Relaxed surfaces of Na2Ge2O5 (P21/c)

Miller indices refer to the conventional cell with roughly a = 8.4 Å, b = 5.0 Å, c = 12.7 Å, beta = 103.7°. A slab's termination, or an adsorbate's site, needn't be the most stable one. Unless it was free, the lattice is the bulk crystal's, which may come from another functional.

A (001) slab (8 Ge, 8 Na and 20 O atoms), relaxed in r2SCAN:
36
Lattice="4.9283 0 0 0 8.3868 0 0 0 26.4645" pbc="T T F"
Na 3.508 1.49 7.536
O 1.164 1.714 7.75
Na 1.254 7.817 7.972
O 3.569 7.746 8.311
Ge 0.865 2.545 9.211
O 1.213 4.265 9.165
O 4.042 2.392 9.548
Ge 3.93 7.212 9.89
O 0.751 6.869 9.97
Ge 1.475 5.351 10.533
O 3.221 5.717 10.506
O 1.577 1.857 10.679
Ge 3.316 1.727 11.022
O 3.663 8.385 11.19
O 1.112 4.869 12.129
O 3.656 2.451 12.519
Na 3.717 4.74 12.641
Na 1.07 2.626 12.892
Na 3.859 0.211 13.573
Na 1.211 6.483 13.824
O 1.272 0.386 13.945
O 3.816 6.354 14.336
O 1.265 2.839 15.275
Ge 1.612 1.11 15.442
O 3.352 0.98 15.785
Ge 3.454 5.873 15.931
O 1.708 5.507 15.958
O 4.177 4.355 16.494
Ge 0.999 4.012 16.575
O 0.886 0.445 16.916
Ge 4.064 0.292 17.253
O 3.715 6.958 17.3
O 1.36 3.477 18.153
Na 3.674 3.407 18.492
O 3.764 1.122 18.714
Na 1.42 1.347 18.929
